Relaxed structures: R-3m LiCoO2(0001) on P63/mmc WSe2(0001)

4 cells of LiCoO2(0001) on 3 of WSe2(0001), with [11-20] along [1-100]; the film is strained by +1.9% and +1.9% in the plane and −1.3% along its normal. The learned potential PET-MAD placed the film on the substrate, for up to three pairs of terminations. DFT then relaxed up to 6 Å on each side of the interface, with the rest of the substrate held and the rest of the film rigid, and the same atoms of each slab alone.

The interface (16 Co, 16 Li, 32 O, 24 Se and 12 W atoms), relaxed in r2SCAN+rVV10:
100
Lattice="0 5.7146 0 -4.949 -2.8573 0 0 0 57.6" pbc="T T F"
Se -4.942 0.946 7.224
Se -1.643 0.946 7.224
Se -3.293 3.803 7.224
W -4.945 -0.959 8.888
W -3.296 1.898 8.888
W -1.646 4.755 8.888
Se -4.945 0.945 10.548
Se -1.646 0.945 10.548
Se -3.295 3.802 10.548
Se -1.65 -0.952 13.864
Se -3.299 1.905 13.864
Se 0 1.905 13.864
W -3.299 -1.905 15.53
W -1.65 0.952 15.53
W 0 3.81 15.53
Se -1.65 -0.952 17.197
Se -3.299 1.905 17.197
Se 0 1.905 17.197
Se -3.299 -1.905 20.406
Se -1.65 0.952 20.406
Se 0 3.81 20.406
W -1.65 -0.952 22.072
W -3.299 1.905 22.072
W 0 1.905 22.072
Se -3.299 -1.905 23.739
Se -1.65 0.952 23.739
Se 0 3.81 23.739
Se -4.934 -0.963 27.016
Se -3.284 1.896 26.998
Se -1.634 4.75 27.013
W -1.65 0.947 28.675
W -4.921 0.953 28.677
W -3.281 3.783 28.679
Se -4.932 -0.966 30.331
Se -1.637 4.751 30.343
Se -3.281 1.897 30.368
Li -0.764 0.619 32.771
Li -0.763 3.478 32.77
O -4.896 -0.808 33.717
O -4.894 2.048 33.705
O -2.367 0.62 33.753
O -2.368 3.474 33.754
Co -4.028 -2.238 34.695
Co -1.576 -0.81 34.733
Co -4.028 0.619 34.695
Co -1.576 2.048 34.737
O -3.229 -0.81 35.707
O -0.726 0.618 35.725
O -3.231 2.048 35.707
O -0.726 3.477 35.726
Li -4.867 -0.81 36.996
Li -2.386 0.619 37.008
Li -4.866 2.047 36.995
Li -2.386 3.476 37.008
O -4.038 -2.239 38.296
O -1.563 -0.81 38.296
O -4.038 0.619 38.296
O -1.563 2.047 38.296
Co -3.214 -0.81 39.295
Co -0.739 0.618 39.295
Co -3.214 2.047 39.295
Co -0.739 3.476 39.295
O -4.864 -0.811 40.294
O -2.39 0.618 40.294
O -4.864 2.046 40.294
O -2.39 3.475 40.294
Li -4.038 -2.239 41.576
Li -1.564 -0.81 41.576
Li -4.038 0.618 41.576
Li -1.564 2.047 41.576
O -3.213 -0.81 42.857
O -0.739 0.619 42.857
O -3.213 2.047 42.857
O -0.739 3.476 42.857
Co -4.863 -0.81 43.857
Co -2.389 0.618 43.857
Co -4.863 2.047 43.857
Co -2.389 3.476 43.857
O -4.039 -2.24 44.855
O -1.565 -0.811 44.855
O -4.039 0.618 44.855
O -1.565 2.046 44.855
Li -3.21 -0.81 46.154
Li -0.734 0.618 46.164
Li -3.21 2.048 46.154
Li -0.734 3.475 46.164
O -4.883 -0.809 47.45
O -2.37 0.619 47.464
O -4.883 2.048 47.45
O -2.37 3.477 47.464
Co -4.03 -2.238 48.424
Co -4.03 0.619 48.424
Co -1.577 -0.81 48.478
Co -1.577 2.047 48.478
O -3.236 -0.809 49.409
O -3.236 2.049 49.409
O -0.712 0.618 49.473
O -0.712 3.475 49.473
Li -4.815 -0.81 50.339
Li -4.815 2.047 50.339

The strained slab of R-3m LiCoO2(0001) alone (16 Co, 16 Li and 32 O atoms), relaxed in r2SCAN+rVV10:
64
Lattice="0 5.7146 0 -4.949 -2.8573 0 0 0 30.72" pbc="T T F"
Li -0.751 0.618 6.605
Li -0.751 3.475 6.605
O -4.895 -0.81 7.478
O -2.366 0.618 7.528
O -4.895 2.047 7.478
O -2.366 3.476 7.528
Co -4.024 -2.239 8.476
Co -1.575 -0.81 8.518
Co -4.024 0.618 8.476
Co -1.575 2.047 8.518
O -3.229 -0.81 9.486
O -0.722 0.618 9.504
O -3.229 2.047 9.486
O -0.722 3.475 9.504
Li -4.864 -0.81 10.782
Li -2.381 0.619 10.797
Li -4.864 2.047 10.782
Li -2.381 3.476 10.797
O -4.033 -2.239 12.081
O -1.558 -0.81 12.081
O -4.033 0.618 12.081
O -1.558 2.047 12.081
Co -3.209 -0.811 13.08
Co -0.734 0.618 13.08
Co -3.209 2.047 13.08
Co -0.734 3.475 13.08
O -4.859 -0.811 14.079
O -2.385 0.617 14.079
O -4.859 2.046 14.079
O -2.385 3.475 14.079
Li -4.034 -2.239 15.361
Li -1.559 -0.811 15.361
Li -4.034 0.618 15.361
Li -1.559 2.047 15.361
O -3.208 -0.81 16.642
O -0.734 0.619 16.642
O -3.208 2.047 16.642
O -0.734 3.476 16.642
Co -4.859 -0.811 17.641
Co -2.384 0.618 17.641
Co -4.859 2.047 17.641
Co -2.384 3.475 17.641
O -4.035 -2.24 18.64
O -1.56 -0.811 18.64
O -4.035 0.617 18.64
O -1.56 2.046 18.64
Li -3.205 -0.81 19.939
Li -0.729 0.618 19.949
Li -3.205 2.047 19.939
Li -0.729 3.475 19.949
O -4.878 -0.809 21.235
O -2.365 0.619 21.249
O -4.878 2.048 21.235
O -2.365 3.476 21.249
Co -4.025 -2.238 22.208
Co -4.025 0.619 22.208
Co -1.572 -0.811 22.263
Co -1.572 2.047 22.263
O -3.231 -0.809 23.193
O -3.231 2.048 23.193
O -0.707 0.618 23.258
O -0.707 3.475 23.258
Li -4.81 -0.81 24.124
Li -4.81 2.047 24.124
